Relaxed structures from a DFT study of these cases:
- an O vacancy with added H and F near the interface of amorphous HfO2 on amorphous InGaZn4O7
- an O vacancy near the interface of amorphous HfO2 on amorphous InGaZn4O7

They can include metastable forms and reference structures, such as a clean host or a free molecule. Learned potentials proposed many of the starting structures, and made any amorphous part.

A periodic cell (FGa11HHf40In11O156Zn44, charge +2), relaxed in r2SCAN:
264
Lattice="11 0 0 0 11 0 0 0 26.5684" pbc="T T T"
O 4.394 8.631 0.181
O 2.994 6.474 0.619
O 10.982 7.129 0.553
O 9.727 9.497 0.834
In 1.46 2.514 0.867
O 6.784 8.956 0.898
Zn 0.174 10.784 1.024
Zn 7.345 7.091 1.091
O 6.18 5.535 1.288
Zn 5.889 1.801 1.437
Zn 2.845 8.354 1.439
O 1.332 4.488 1.488
O 1.857 9.954 1.486
O 5.162 10.982 1.538
In 7.991 10.504 1.56
Zn 4.415 5.959 1.948
O 10.84 1.562 2.005
Zn 3.313 0.037 2.188
Zn 10.165 7.911 2.182
O 7.78 1.435 2.264
O 2.593 1.829 2.5
O 5.32 3.256 2.546
Zn 5.547 9.112 2.476
O 8.864 4.104 2.662
Zn 6.885 4.337 2.678
Ga 9.277 2.343 2.759
O 8.414 7.238 2.769
O 4.242 7.779 2.842
Zn 1.433 5.152 3.258
O 3.42 5.411 3.614
O 7.031 9.942 3.569
Zn 0.949 1.799 3.733
O 0.068 6.472 3.669
In 3.688 3.197 3.754
O 10.229 9.135 3.92
O 3.939 10.527 4.042
In 9.004 5.675 4.112
Zn 5.74 0.186 4.381
Zn 8.17 8.636 4.418
O 9.908 1.838 4.499
O 1.669 3.494 4.458
Ga 3.628 7.064 4.526
O 7.042 4.838 4.611
O 2.158 8.304 4.584
Zn 10.08 10.901 4.715
Ga 0.367 7.91 4.791
O 4.976 2.017 5.029
O 1.21 0.257 5.116
Ga 2.676 9.99 5.199
Zn 6.313 3.32 5.454
O 8.221 7.158 5.662
O 4.995 7.342 5.709
Zn 0.966 4.617 5.947
O 9.974 4.902 5.868
Zn 9.483 3.009 6.097
Zn 6.471 6.096 6.073
O 8.848 10.38 6.125
O 2.241 6.017 6.352
O 5.932 10.806 6.389
O 0.026 7.906 6.597
Ga 1.108 1.284 6.681
O 7.69 2.365 6.744
Zn 5.3 8.951 6.718
Zn 4.588 1.266 6.768
O 5.278 4.45 6.869
O 3.2 9.444 6.929
Ga 7.612 0.45 6.951
O 0.36 2.917 6.956
In 9.409 6.511 7.312
O 2.78 1.086 7.441
Zn 10.102 9.511 7.375
Zn 3.628 5.234 7.454
Zn 1.911 7.595 7.585
O 0.095 0.185 7.776
O 7.572 5.444 7.952
O 6.283 8.29 8.311
In 6.506 3.568 8.383
O 5.135 1.955 8.534
Ga 2.563 10.406 8.512
Zn 0.564 3.837 8.733
O 7.612 0.191 8.767
O 10.595 5.52 8.766
O 3.47 6.836 8.836
O 9.339 8.332 8.782
O 2.521 4.094 8.916
O 1.438 8.977 8.968
Zn 3.226 2.301 9.229
Zn 4.551 8.341 9.379
Ga 0.149 0.871 9.496
In 6.626 6.412 9.522
Zn 5.699 0.465 9.61
O 4.117 10.215 9.646
O 10.572 2.552 9.834
In 7.648 9.279 9.812
O 1.954 0.722 9.879
O 5.286 4.839 10.049
O 7.246 2.954 10.37
In 3.218 5.475 10.437
In 10.848 8.893 10.352
Zn 8.213 1.218 10.505
Ga 10.129 5.887 10.471
O 9.998 10.85 10.466
O 6.027 7.982 10.789
O 8.28 6.079 10.875
O 3.908 2.106 11.116
O 6.813 10.907 11.139
O 0.393 7.045 11.185
Zn 5.46 3.293 11.352
Zn 8.262 4.173 11.41
O 8.881 8.789 11.531
In 3.266 10.986 11.573
Zn 10.612 2.585 11.774
O 10.234 4.514 11.781
O 3.643 6.919 12.037
O 1.499 9.844 12.05
O 2.144 4.653 12.09
Zn 2.067 8.034 12.211
O 9.002 1.496 12.431
Zn 2.569 2.71 12.443
Ga 5.138 7.939 12.41
Zn 9.283 10.509 12.376
Zn 8.185 7.366 12.621
O 4.64 9.685 12.687
Zn 0.426 5.714 12.894
O 0.861 1.89 13.022
Zn 6.345 10.751 13.025
O 5.039 3.984 13.164
O 8.024 4.044 13.43
O 3.599 0.89 13.524
H 8.827 4.59 13.545
O 6.358 7.022 13.46
Zn 3.341 5.107 13.606
O 6.505 1.651 13.798
O 9.521 6.528 13.817
O 1.374 7.22 13.803
Zn 0.923 10.794 13.802
Ga 8.28 2.159 14.031
Zn 6.327 5.079 14.018
O 10.051 9.951 14.051
O 7.271 9.438 14.177
Zn 10.655 8.109 14.372
O 2.78 3.216 14.457
Hf 4.693 2.268 14.626
Zn 3.896 10.256 14.659
F 10.861 4.648 14.898
Hf 0.801 2.68 14.982
O 4.378 8.366 15.111
O 1.996 9.65 15.093
O 9.692 2.271 15.239
O 3.16 5.798 15.405
O 1.034 0.887 15.592
O 7.064 5.923 15.623
Hf 2.357 7.658 15.621
Hf 6.273 7.869 15.553
Hf 8.586 9.925 15.673
Hf 9.206 5.849 15.808
O 4.833 0.728 15.99
O 5.057 3.776 16.019
O 0.391 7.304 16.14
O 8.671 7.849 16.054
O 7.79 0.776 16.182
O 8.301 4.096 16.468
O 10.374 9.718 16.626
O 1.561 3.413 16.765
O 6.745 9.456 16.752
Hf 3.259 4.542 16.998
Hf 1.289 10.478 17.038
O 5.328 6.866 17.187
Hf 8.849 2.226 17.318
Hf 6.489 4.88 17.43
O 2.565 8.78 17.42
Hf 6.056 0.199 17.492
O 9.821 6.008 17.732
Hf 10.415 7.954 17.822
O 10.422 0.969 18.029
O 2.188 0.876 18.095
O 2.812 6.183 18.13
O 10.166 3.407 18.439
O 4.793 4.333 18.423
Hf 0.974 2.37 18.518
Hf 4.118 7.849 18.468
O 7.523 3.313 18.629
O 4.851 9.91 18.609
O 7.794 0.685 18.702
O 7.432 6.011 18.812
O 8.774 8.798 18.772
O 0.333 9.61 18.849
O 5.269 1.568 19.103
O 2.335 3.838 19.151
Hf 9.05 4.88 19.359
O 0.572 7.191 19.449
Hf 9.534 10.668 19.547
O 5.641 7.624 19.847
Hf 4.213 3.259 20.043
Hf 1.828 5.669 20.065
Hf 7.68 7.847 20.208
Hf 4.444 10.982 20.304
Hf 7.245 2.043 20.429
O 3.013 7.609 20.366
O 2.51 10.359 20.436
O 0.832 2.038 20.516
Hf 1.192 8.845 20.533
O 9.145 1.321 20.72
O 10.9 4.757 20.651
O 8.998 6.512 20.81
O 5.884 3.499 21.048
O 8.494 3.801 21.029
O 3.486 1.635 21.116
O 3.561 5.004 21.104
O 8.549 9.582 21.13
O 10.986 10.457 21.139
O 6.285 0.382 21.183
Hf 10.267 2.8 21.563
Hf 4.777 7.514 21.698
Hf 1.73 0.706 21.832
O 4.673 9.569 21.835
O 10.936 8.043 22.121
O 6.774 8.151 22.143
O 1.441 6.06 22.199
Hf 10.204 5.954 22.392
O 5.783 5.966 22.605
O 7.454 2.265 22.717
Hf 9.847 9.871 22.832
Hf 6.45 10.177 22.8
O 10.965 1.301 22.893
Hf 6.715 4.138 22.866
O 1.81 9.69 22.904
O 1.846 3.387 23.005
Hf 3.101 4.81 23.109
O 10.363 4.009 23.201
O 8.314 5.586 23.331
O 3.546 7.274 23.298
Hf 1.504 7.715 23.537
O 8.257 10.884 23.537
O 4.712 3.577 23.624
O 2.427 1.037 23.756
O 8.832 8.316 23.805
Hf 7.124 7.128 24.071
O 5.678 0.54 24.185
Hf 0.627 2.526 24.483
O 10.94 6.705 24.488
O 5.912 8.849 24.497
O 10.889 9.62 24.649
Hf 7.747 1.551 24.664
Hf 4.105 1.977 24.829
O 2.448 5.757 24.822
O 7.328 3.696 24.899
Zn 9.24 4.171 24.926
O 9.576 2.096 24.998
Hf 1.909 10.471 24.975
O 5.621 6.136 25.223
O 2.22 8.469 25.287
Hf 3.961 7.216 25.449
O 2.477 2.924 25.645
Hf 9.861 8.112 25.65
O 3.678 0.095 25.781
O 0.04 4.089 25.772
O 8.204 7.002 25.888
O 0.844 0.892 26.01
Hf 5.533 10.191 26.093
Zn 6.005 4.438 26.199
O 7.284 0.339 26.268
O 5.321 2.578 26.277
Hf 1.139 5.659 26.426

A periodic cell (FGa11HHf40In11O156Zn44, charge +2), relaxed in r2SCAN:
264
Lattice="11 0 0 0 11 0 0 0 26.5684" pbc="T T T"
O 4.377 8.564 0.194
O 10.941 7.078 0.534
O 2.952 6.428 0.673
O 9.717 9.461 0.83
In 1.433 2.46 0.868
O 6.753 8.935 0.951
Zn 7.338 7.076 1.125
Zn 0.17 10.731 1.066
O 6.175 5.515 1.304
Zn 5.872 1.768 1.466
O 1.265 4.428 1.504
Zn 2.852 8.312 1.504
O 1.863 9.915 1.514
O 5.148 10.951 1.541
In 7.991 10.477 1.572
O 10.84 1.515 2.037
Zn 4.428 5.965 1.994
Zn 3.307 0.018 2.207
Zn 10.167 7.888 2.177
O 7.794 1.418 2.251
O 2.6 1.819 2.5
O 5.369 3.234 2.581
Zn 5.54 9.094 2.557
O 8.891 4.093 2.682
Zn 6.916 4.336 2.697
Ga 9.284 2.326 2.778
O 8.424 7.229 2.785
O 4.237 7.755 2.907
Zn 1.453 5.136 3.25
O 3.433 5.378 3.621
O 7.045 9.944 3.592
Zn 0.964 1.803 3.747
O 0.104 6.486 3.662
In 3.713 3.178 3.756
O 10.25 9.148 3.907
In 9.042 5.681 4.127
O 3.963 10.556 4.057
Zn 5.768 0.194 4.413
O 9.933 1.854 4.524
O 1.698 3.483 4.474
Zn 8.211 8.67 4.462
O 7.085 4.859 4.621
Ga 3.588 7.006 4.626
O 2.176 8.339 4.584
Zn 10.131 10.912 4.726
Ga 0.392 7.935 4.782
O 5.023 2.035 5.042
O 1.231 0.276 5.153
Ga 2.704 10.01 5.212
Zn 6.361 3.34 5.473
O 8.273 7.175 5.682
O 5.018 7.347 5.742
Zn 1.04 4.65 5.942
O 10.046 4.94 5.885
Zn 9.546 3.046 6.119
Zn 6.523 6.129 6.075
O 8.898 10.36 6.116
O 2.357 6.077 6.234
O 5.971 10.808 6.412
O 0.101 7.937 6.603
Ga 1.145 1.329 6.707
O 7.75 2.39 6.74
Zn 4.646 1.292 6.777
Zn 5.306 8.941 6.798
Ga 7.672 0.464 6.924
O 5.364 4.486 6.884
O 3.221 9.46 6.943
O 0.429 2.981 7
In 9.478 6.553 7.33
O 2.832 1.109 7.431
Zn 3.727 5.325 7.408
Zn 10.188 9.56 7.411
Zn 2.001 7.692 7.553
O 0.068 0.303 7.812
O 7.652 5.49 7.987
In 6.591 3.619 8.414
O 6.278 8.329 8.405
O 5.196 2.016 8.522
Ga 2.623 10.46 8.532
O 7.694 0.225 8.73
O 3.53 6.902 8.738
Zn 0.645 3.912 8.773
O 10.636 5.561 8.822
O 9.411 8.36 8.786
O 2.605 4.173 8.893
O 1.45 9.068 8.963
Zn 3.29 2.373 9.202
Zn 5.773 0.487 9.526
Ga 0.184 0.986 9.539
In 6.739 6.484 9.56
Zn 4.583 8.346 9.589
O 4.165 10.259 9.663
In 7.747 9.343 9.809
O 2.005 0.811 9.857
O 10.699 2.687 9.98
O 5.404 4.903 10.071
O 7.326 2.993 10.413
In 3.367 5.567 10.367
In 10.934 9.019 10.417
Zn 8.294 1.261 10.538
Ga 10.165 6.017 10.499
O 10.005 10.989 10.51
O 8.356 6.041 10.947
O 6.304 8.046 10.914
O 3.966 2.194 11.091
O 6.861 10.983 11.058
O 0.504 7.09 11.189
Zn 5.522 3.329 11.391
O 9.056 8.775 11.477
In 3.319 0.106 11.555
Zn 8.14 4.213 11.636
O 3.795 7.338 11.591
Zn 10.558 2.547 11.911
O 10.378 4.651 11.959
O 1.536 9.979 11.993
O 2.467 4.779 12.103
Zn 2.201 8.218 12.137
Zn 2.655 2.78 12.441
Ga 5.275 8.098 12.468
Zn 9.16 10.474 12.489
O 9.026 1.517 12.595
Zn 8.227 7.471 12.645
H 9.908 5.126 12.703
O 4.699 9.829 12.685
Zn 0.952 5.809 12.791
Zn 6.324 10.993 12.913
O 0.976 1.95 13.024
O 5.094 4.085 13.188
O 3.638 1.013 13.511
O 8.08 4.115 13.558
O 6.427 7.121 13.56
O 6.454 1.776 13.72
O 7.575 9.729 13.692
Zn 3.48 5.072 13.812
O 9.536 6.468 13.798
O 1.586 7.386 13.76
Zn 0.967 10.843 13.772
Zn 6.437 5.125 14.021
O 10.242 9.852 14.025
Ga 8.263 2.273 14.161
Zn 10.704 7.97 14.328
O 2.864 3.289 14.475
F 0.472 4.898 14.633
Hf 4.748 2.336 14.651
Zn 4.044 10.372 14.654
Hf 0.92 2.723 14.996
O 4.518 8.408 14.994
O 9.92 3.065 15.1
O 2.172 9.857 15.09
Hf 9.219 5.069 15.349
Hf 8.585 10.056 15.418
O 3.182 5.872 15.532
Hf 2.581 7.826 15.541
O 0.741 0.899 15.618
O 8.261 1.071 15.699
O 7.174 5.84 15.693
Hf 6.386 7.775 15.678
O 8.536 8.038 15.925
O 4.837 0.81 16.02
O 5.032 3.83 16.078
O 0.599 7.905 16.16
O 7.953 3.715 16.321
O 6.681 9.696 16.421
O 10.075 9.912 16.732
O 1.679 3.321 16.821
Hf 1.145 10.338 16.923
Hf 3.295 4.523 17.068
O 9.788 5.848 17.124
O 5.381 6.902 17.217
Hf 8.778 2.155 17.408
Hf 10.043 7.881 17.43
O 2.756 8.758 17.4
Hf 6.561 4.734 17.485
Hf 5.869 0.129 17.588
O 2.056 0.688 18.036
O 10.359 0.947 18.184
O 10.193 3.451 18.248
O 2.834 6.095 18.275
O 7.732 0.505 18.442
Hf 0.944 2.244 18.518
O 7.285 3.018 18.506
O 4.811 4.293 18.513
Hf 4.081 7.732 18.523
O 0.219 9.32 18.69
O 4.896 9.804 18.715
O 7.669 5.881 18.805
O 8.617 8.63 18.76
O 5.155 1.483 19.152
O 2.314 3.725 19.242
Hf 9.523 5.108 19.279
O 0.25 6.774 19.328
Hf 9.446 10.5 19.414
O 5.608 7.418 19.897
Hf 4.177 3.202 20.107
Hf 1.796 5.554 20.125
Hf 7.658 7.686 20.274
Hf 7.214 2.03 20.38
O 2.867 7.524 20.408
Hf 1.066 8.695 20.366
O 2.428 10.218 20.429
Hf 4.364 10.9 20.386
O 0.705 1.94 20.521
O 9.02 1.126 20.623
O 8.62 3.706 20.564
O 10.969 4.606 20.755
O 8.996 6.421 20.977
O 10.94 10.326 21.011
O 3.392 1.547 21.142
O 5.869 3.397 21.142
O 8.514 9.45 21.103
O 6.227 0.378 21.227
O 3.564 4.952 21.18
Hf 10.08 2.677 21.537
Hf 4.745 7.391 21.735
Hf 1.621 0.597 21.818
O 4.634 9.468 21.844
O 10.972 7.977 22.054
O 6.715 8.083 22.177
O 1.418 5.964 22.275
Hf 10.198 5.852 22.522
O 7.767 2.408 22.628
O 5.821 5.893 22.62
Hf 9.838 9.806 22.755
Hf 6.41 10.114 22.799
O 10.856 1.114 22.888
O 1.771 3.294 22.993
Hf 6.582 4.047 22.999
O 1.769 9.675 22.953
O 10.296 3.875 23.189
Hf 2.994 4.713 23.165
O 3.533 7.201 23.342
O 8.284 5.441 23.487
Hf 1.506 7.697 23.502
O 8.227 10.815 23.472
O 4.646 3.499 23.658
O 8.849 8.209 23.747
O 2.332 0.993 23.771
O 5.691 0.56 24.149
Hf 7.114 7.079 24.09
Hf 0.569 2.423 24.464
O 10.932 6.66 24.463
O 5.939 8.83 24.526
Hf 7.772 1.442 24.641
O 10.839 9.574 24.625
Hf 4.045 1.893 24.869
Zn 9.166 4.072 24.924
O 2.435 5.661 24.884
O 7.216 3.508 24.965
Hf 1.858 10.407 24.985
O 9.563 2.01 25.053
O 5.591 6.061 25.228
O 2.18 8.396 25.29
Hf 3.912 7.129 25.499
O 2.402 2.866 25.626
Hf 9.85 8.08 25.634
O 3.67 0.007 25.746
O 10.993 4.038 25.743
O 8.162 7.035 25.907
O 0.814 0.822 26.04
Hf 5.523 10.124 26.13
O 7.282 0.287 26.255
Zn 5.925 4.365 26.262
O 5.154 2.548 26.363
Hf 1.09 5.588 26.443

A periodic cell (FGa11HHf40In11O156Zn44, charge +2), relaxed in r2SCAN:
264
Lattice="11 0 0 0 11 0 0 0 26.5684" pbc="T T T"
O 4.365 8.614 0.188
O 10.959 7.109 0.508
O 2.975 6.477 0.613
O 9.722 9.486 0.807
In 1.444 2.511 0.857
O 6.747 8.961 0.924
Zn 0.17 10.775 1.019
Zn 7.329 7.108 1.076
O 6.173 5.543 1.254
Zn 5.902 1.802 1.42
O 1.301 4.491 1.471
Zn 2.84 8.348 1.469
O 1.84 9.945 1.531
In 7.987 10.504 1.53
O 5.149 10.993 1.513
Zn 4.43 6.01 1.949
O 10.846 1.562 1.999
Zn 10.183 7.923 2.148
Zn 3.308 0.052 2.176
O 7.813 1.448 2.208
O 2.608 1.852 2.48
O 5.369 3.251 2.544
Zn 5.52 9.148 2.519
O 8.88 4.138 2.646
Ga 9.288 2.375 2.73
Zn 6.9 4.376 2.662
O 8.43 7.263 2.744
O 4.229 7.794 2.891
Zn 1.477 5.199 3.216
O 3.461 5.417 3.594
O 0.11 6.548 3.638
O 7.042 9.984 3.563
Zn 0.966 1.838 3.714
In 3.723 3.21 3.731
O 10.22 9.209 3.909
O 3.989 10.584 4.026
In 9.034 5.717 4.095
Zn 5.785 0.212 4.434
O 1.699 3.528 4.431
Zn 8.178 8.66 4.36
O 9.931 1.913 4.48
O 7.071 4.905 4.591
Ga 3.595 7.055 4.606
O 2.178 8.399 4.605
Zn 10.071 10.98 4.688
Ga 0.387 8.001 4.759
O 5.031 2.058 5.034
O 1.259 0.337 5.119
Ga 2.728 10.074 5.193
Zn 6.353 3.385 5.454
O 8.255 7.232 5.646
O 5.01 7.409 5.768
Zn 1.004 4.698 5.872
O 10.015 4.991 5.859
Zn 9.53 3.086 6.08
O 2.331 6.115 6.141
Zn 6.51 6.167 6.066
O 8.876 10.538 6.143
O 5.979 10.835 6.448
O 0.077 8.011 6.582
Ga 1.171 1.393 6.658
Zn 4.666 1.34 6.788
O 7.744 2.477 6.759
O 5.349 4.515 6.849
O 0.41 3.023 6.94
Zn 5.286 8.987 6.862
O 3.257 9.579 6.942
Ga 7.632 0.567 7.009
Zn 3.703 5.351 7.303
In 9.432 6.614 7.314
Zn 10.141 9.65 7.316
O 2.84 1.22 7.455
Zn 1.952 7.74 7.474
O 0.165 0.317 7.781
O 7.567 5.636 7.974
In 6.6 3.716 8.409
O 5.244 2.085 8.5
Ga 2.607 10.574 8.532
O 3.453 6.908 8.587
Zn 0.626 3.995 8.683
O 6.121 8.411 8.668
O 9.299 8.479 8.686
O 7.624 0.337 8.828
O 2.586 4.207 8.849
O 10.659 5.664 8.757
O 1.535 9.107 8.937
Zn 3.312 2.435 9.188
Ga 0.207 1.073 9.481
Zn 4.272 8.419 9.51
Zn 5.682 0.663 9.731
In 6.728 6.567 9.668
O 4.127 10.35 9.743
O 1.992 0.868 9.91
O 10.717 2.763 9.901
In 7.668 9.446 9.857
O 5.377 4.995 10.092
In 10.852 9.017 10.165
In 3.322 5.641 10.26
O 10.059 0.01 10.382
O 7.375 3.112 10.419
Ga 10.257 6.022 10.5
Zn 8.255 1.339 10.576
O 8.423 6.13 10.858
O 4.106 2.159 10.984
O 0.51 7.248 11.037
O 6.828 10.988 11.206
O 3.658 7.605 11.292
O 6.494 7.951 11.333
Zn 5.599 3.386 11.355
O 9.054 8.959 11.434
In 3.254 0.106 11.626
Zn 8.319 4.354 11.645
Zn 10.705 2.838 11.832
O 10.437 4.808 11.903
O 2.743 4.943 12.135
Zn 1.945 8.072 12.134
O 1.494 9.978 12.131
Zn 9.584 10.625 12.316
O 9.257 1.565 12.429
Zn 2.964 2.945 12.44
Ga 5.041 8.079 12.448
Zn 8.056 7.787 12.59
Zn 0.997 5.339 12.975
O 4.575 9.78 13.035
O 1.109 2.974 13.141
H 9.598 5.943 13.139
Zn 6.418 10.666 13.089
O 5.007 3.776 13.218
O 3.469 1.213 13.397
O 8.118 3.964 13.491
Zn 3.936 5.434 13.657
O 9.275 6.653 13.736
O 5.283 6.885 13.821
O 1.453 7.128 13.763
O 6.643 1.448 13.866
Zn 0.957 10.498 13.908
Ga 8.37 2.19 13.977
O 9.993 9.786 14.009
O 7.234 9.024 14.072
Zn 10.727 7.976 14.233
Zn 6.494 4.483 14.323
Hf 4.75 2.103 14.723
F 10.785 4.708 14.798
Zn 3.87 10.008 14.957
Hf 0.796 2.649 15.096
O 1.982 9.441 15.211
O 9.71 2.202 15.307
O 3.038 5.632 15.345
O 1.006 0.743 15.371
O 2.984 2.971 15.397
O 7.119 5.821 15.579
Hf 6.152 7.63 15.643
Hf 8.529 9.729 15.623
Hf 9.234 5.736 15.837
O 4.816 0.463 15.928
O 5.716 3.476 15.885
Hf 2.192 7.434 15.859
O 0.181 7.12 16.049
O 4.215 8.297 16.007
O 8.62 7.724 16.136
O 7.813 0.586 16.238
O 8.411 4.051 16.602
O 10.305 9.616 16.565
O 6.684 9.334 16.682
O 1.036 3.585 16.885
Hf 2.97 4.367 16.954
Hf 1.142 10.485 17.06
Hf 8.808 2.127 17.317
O 5.412 6.583 17.269
Hf 6.452 4.727 17.429
Hf 6.072 0.08 17.471
O 2.185 8.752 17.621
O 9.778 5.927 17.799
O 2.684 6.268 17.78
Hf 10.307 7.903 17.807
O 10.427 0.904 17.92
O 2.103 0.958 17.979
O 4.618 4.085 18.167
Hf 4.083 7.845 18.264
O 4.768 9.862 18.535
Hf 0.839 2.355 18.581
O 7.401 3.22 18.646
O 7.753 0.608 18.73
O 8.658 8.721 18.737
O 9.962 3.178 18.759
O 7.352 5.923 18.913
O 0.126 9.603 18.865
O 5.221 1.476 19.062
O 2.236 3.878 19.087
Hf 8.966 4.844 19.416
O 0.491 7.148 19.42
Hf 9.416 10.593 19.604
O 5.548 7.632 19.749
Hf 4.139 3.199 19.964
Hf 1.724 5.66 20.103
Hf 7.592 7.75 20.167
Hf 4.381 10.925 20.249
O 2.945 7.547 20.264
Hf 7.161 1.98 20.421
Hf 1.141 8.826 20.435
O 2.434 10.351 20.361
O 0.814 2.027 20.552
O 10.841 4.748 20.676
O 9.069 1.263 20.768
O 8.953 6.484 20.841
O 5.788 3.451 20.98
O 3.514 4.962 21.034
O 6.222 0.288 21.139
O 3.437 1.597 21.056
O 8.368 3.779 21.108
O 8.535 9.489 21.099
O 10.955 10.436 21.16
Hf 10.2 2.772 21.539
Hf 4.698 7.465 21.6
Hf 1.687 0.658 21.838
O 4.576 9.517 21.796
O 10.948 8.028 22.08
O 6.688 8.12 22.103
O 1.423 6.035 22.174
Hf 10.158 5.953 22.425
O 5.72 5.909 22.526
O 7.308 2.176 22.695
Hf 6.714 4.104 22.79
Hf 9.786 9.813 22.81
Hf 6.326 10.141 22.803
O 10.946 1.315 22.876
O 1.817 9.696 22.907
O 1.849 3.415 23.036
Hf 3.135 4.811 23.079
O 10.322 3.985 23.181
O 3.522 7.249 23.25
O 8.262 5.557 23.323
Hf 1.498 7.713 23.495
O 8.171 10.808 23.502
O 4.693 3.541 23.601
O 2.396 1.04 23.748
O 8.825 8.223 23.732
Hf 7.066 7.098 24.025
O 5.602 0.498 24.186
Hf 0.611 2.526 24.458
O 10.931 6.686 24.453
O 5.848 8.81 24.496
Hf 7.701 1.51 24.627
O 10.846 9.596 24.613
Hf 4.071 1.977 24.823
O 7.298 3.663 24.847
O 2.453 5.743 24.805
Zn 9.204 4.113 24.919
O 9.532 2.057 24.953
Hf 1.879 10.463 24.96
O 5.579 6.104 25.173
O 2.197 8.456 25.259
Hf 3.938 7.216 25.432
O 2.454 2.919 25.649
Hf 9.836 8.083 25.616
O 3.63 0.083 25.787
O 0.008 4.074 25.756
O 8.149 7.03 25.855
O 0.814 0.879 25.996
Hf 5.488 10.18 26.103
O 7.255 0.309 26.236
Zn 5.988 4.425 26.163
O 5.307 2.566 26.261
Hf 1.131 5.642 26.395
